Relaxed structures from a DFT study of Sn on Al's site in In3AlAs4 (P-43m)

They can include metastable forms and reference structures, such as a clean host or a free molecule. Learned potentials proposed many of the starting structures, and made any amorphous part.

A periodic cell (Al5As24In18Sn, charge -2, net moment 1 μB), relaxed in DD-RSH-CAM:
48
Lattice="-5.9727 -5.9727 5.9727 -5.9727 5.9727 5.9727 -5.9727 0 -11.9455" pbc="T T T"
As -7.425 1.389 -7.442
In -9.073 -3.089 -6.015
Al -5.918 0.073 -6.002
In -8.988 2.954 -6.035
Sn -11.652 -5.372 -5.653
As -7.383 -1.359 -4.691
As -10.522 1.418 -4.543
As -9.514 -3.642 -3.538
In -11.989 -3.103 -3.093
In -6.136 -2.944 -2.995
In -8.986 -0.096 -3.018
In -3.036 -0.057 -3.037
In -12.021 2.956 -3.018
In -5.985 2.969 -3.02
In -14.905 -0.111 -2.915
As -7.426 1.403 -1.475
As -10.549 4.507 -1.453
As -4.588 -1.459 -1.442
As -10.657 -1.36 -1.415
As -13.38 1.401 -1.404
In -8.971 -2.937 -0.15
Al -5.965 0.025 -0.029
In -8.974 2.959 -0.023
Al -11.935 0.07 0.079
As -10.461 -4.487 1.371
As -13.39 -1.454 1.394
As -7.429 -1.394 1.356
As -4.515 1.397 1.416
As -7.393 4.479 1.44
As -10.544 1.498 1.506
In -6.037 -2.975 2.922
In -2.97 -0.104 2.955
In -8.982 -0.016 2.974
In -5.925 2.944 3.001
In -14.861 -0.079 3.06
As -7.476 -4.537 4.43
As -10.547 -1.436 4.543
As -4.604 -1.443 4.527
As -7.432 1.423 4.527
As -4.609 4.545 4.592
As -13.273 1.351 4.663
In -8.967 -3.007 5.915
Al -5.988 0.021 5.962
In -8.99 2.959 5.991
Al -11.876 -0.033 6.082
As -7.377 4.535 7.326
As -7.405 -1.445 7.356
As -10.466 1.38 7.491
